Relaxed structures from a DFT study of the Al adatom on Al/Ni-terminated CsCl-type NiAl(110)

They can include metastable forms and reference structures, such as a clean host or a free molecule. Learned potentials proposed many of the starting structures, and made any amorphous part.

The clean face (5 Al and 5 Ni atoms), relaxed in r2SCAN with the first 4 atoms held:
10
Lattice="2.8638 0 0 0 4.05 0 0 0 23" pbc="T T F"
Ni 0 0 6.5
Al 1.432 2.025 6.5
Al 1.432 0 8.525
Ni 0 2.025 8.525
Al 1.432 2.025 10.542
Ni 0 0 10.552
Ni 0 2.025 12.549
Al 1.432 0 12.578
Ni 0 0 14.492
Al 1.432 2.025 14.669

A slab (40 Al and 40 Ni atoms), relaxed in r2SCAN with the first 32 atoms held:
80
Lattice="5.7275 -8.0999 0 5.7275 8.0999 0 0 0 23" pbc="T T F"
Al 4.296 -6.075 6.5
Ni 2.864 -4.05 6.5
Ni 5.728 -4.05 6.5
Al 1.432 -2.025 6.5
Al 4.296 -2.025 6.5
Al 7.159 -2.025 6.5
Ni 0 0 6.5
Ni 2.864 0 6.5
Ni 5.728 0 6.5
Ni 8.591 0 6.5
Al 1.432 2.025 6.5
Al 4.296 2.025 6.5
Al 7.159 2.025 6.5
Ni 2.864 4.05 6.5
Ni 5.728 4.05 6.5
Al 4.296 6.075 6.5
Ni 5.727 -6.075 8.525
Al 4.296 -4.05 8.525
Al 7.159 -4.05 8.525
Ni 2.864 -2.025 8.525
Ni 5.728 -2.025 8.525
Ni 8.591 -2.025 8.525
Al 1.432 0 8.525
Al 4.296 0 8.525
Al 7.159 0 8.525
Al 10.023 0 8.525
Ni 2.864 2.025 8.525
Ni 5.728 2.025 8.525
Ni 8.591 2.025 8.525
Al 4.296 4.05 8.525
Al 7.159 4.05 8.525
Ni 5.727 6.075 8.525
Al 4.296 -6.075 10.544
Al 1.432 -2.025 10.544
Al 4.296 -2.025 10.544
Al 7.159 -2.025 10.544
Al 1.432 2.025 10.544
Al 4.296 2.025 10.544
Al 7.159 2.025 10.544
Al 4.296 6.075 10.544
Ni 2.864 -4.05 10.555
Ni 5.728 -4.05 10.555
Ni 0 0 10.555
Ni 2.864 0 10.555
Ni 5.728 0 10.555
Ni 8.591 0 10.555
Ni 2.864 4.05 10.555
Ni 5.728 4.05 10.555
Ni 5.727 -6.075 12.551
Al 4.296 -4.05 12.584
Al 7.159 -4.05 12.584
Ni 2.864 -2.025 12.551
Ni 5.728 -2.025 12.551
Ni 8.591 -2.025 12.551
Al 1.432 0 12.584
Al 4.296 0 12.584
Al 7.159 0 12.584
Al 10.023 0 12.584
Ni 2.864 2.025 12.551
Ni 5.728 2.025 12.551
Ni 8.591 2.025 12.551
Al 4.296 4.05 12.584
Al 7.159 4.05 12.584
Ni 5.727 6.075 12.551
Ni 2.864 -4.05 14.498
Ni 5.728 -4.05 14.498
Ni 0 0 14.498
Ni 2.864 0 14.498
Ni 5.728 0 14.498
Ni 8.591 0 14.498
Ni 2.864 4.05 14.498
Ni 5.728 4.05 14.498
Al 4.296 -6.075 14.674
Al 1.432 -2.025 14.674
Al 4.296 -2.025 14.674
Al 7.159 -2.025 14.674
Al 1.432 2.025 14.674
Al 4.296 2.025 14.674
Al 7.159 2.025 14.674
Al 4.296 6.075 14.674

A slab (41 Al and 40 Ni atoms), relaxed in r2SCAN with the first 32 atoms held:
81
Lattice="5.7275 -8.0999 0 5.7275 8.0999 0 0 0 23" pbc="T T F"
Al 4.296 -6.075 6.5
Ni 2.864 -4.05 6.5
Ni 5.728 -4.05 6.5
Al 1.432 -2.025 6.5
Al 4.296 -2.025 6.5
Al 7.159 -2.025 6.5
Ni 0 0 6.5
Ni 2.864 0 6.5
Ni 5.728 0 6.5
Ni 8.591 0 6.5
Al 1.432 2.025 6.5
Al 4.296 2.025 6.5
Al 7.159 2.025 6.5
Ni 2.864 4.05 6.5
Ni 5.728 4.05 6.5
Al 4.296 6.075 6.5
Ni 5.727 -6.075 8.525
Al 4.296 -4.05 8.525
Al 7.159 -4.05 8.525
Ni 2.864 -2.025 8.525
Ni 5.728 -2.025 8.525
Ni 8.591 -2.025 8.525
Al 1.432 0 8.525
Al 4.296 0 8.525
Al 7.159 0 8.525
Al 10.023 0 8.525
Ni 2.864 2.025 8.525
Ni 5.728 2.025 8.525
Ni 8.591 2.025 8.525
Al 4.296 4.05 8.525
Al 7.159 4.05 8.525
Ni 5.727 6.075 8.525
Al 4.299 -6.072 10.542
Al 4.299 -2.029 10.543
Ni 2.863 -0.011 10.537
Ni 5.729 0.01 10.537
Ni 8.59 0.011 10.537
Al 4.292 2.028 10.542
Al 7.159 2.031 10.547
Al 4.292 6.072 10.543
Al 7.159 6.069 10.547
Ni 5.729 8.089 10.537
Ni 2.865 -4.05 10.558
Ni 5.738 -4.05 10.569
Ni 8.581 -4.05 10.569
Al 7.159 -2.021 10.553
Al 1.432 2.021 10.553
Ni 5.726 4.05 10.558
Ni 5.722 -6.068 12.56
Al 4.293 -4.05 12.588
Al 7.16 -4.05 12.62
Ni 2.871 -2.03 12.556
Ni 5.723 -2.032 12.562
Ni 8.596 -2.032 12.561
Al 1.432 -0.007 12.567
Al 4.296 0 12.562
Al 7.159 0.008 12.567
Al 10.023 0 12.562
Ni 2.869 2.032 12.56
Ni 5.721 2.03 12.555
Ni 8.598 2.03 12.555
Al 4.298 4.05 12.588
Al 7.159 4.05 12.594
Ni 5.721 6.07 12.556
Ni 2.87 -4.048 14.508
Ni 2.88 -0.019 14.479
Ni 5.71 0.022 14.478
Ni 8.608 0.022 14.478
Ni 11.438 -0.018 14.479
Ni 5.722 4.051 14.508
Ni 5.707 -4.048 14.596
Al 7.159 -1.941 14.619
Al 1.432 1.945 14.617
Ni 2.883 4.052 14.597
Al 4.298 -2.014 14.686
Al 10.02 -2.014 14.686
Al 4.293 2.017 14.686
Al 7.159 2.031 14.671
Al 10.025 2.017 14.686
Al 7.159 6.072 14.671
Al 7.158 -4.052 16.425
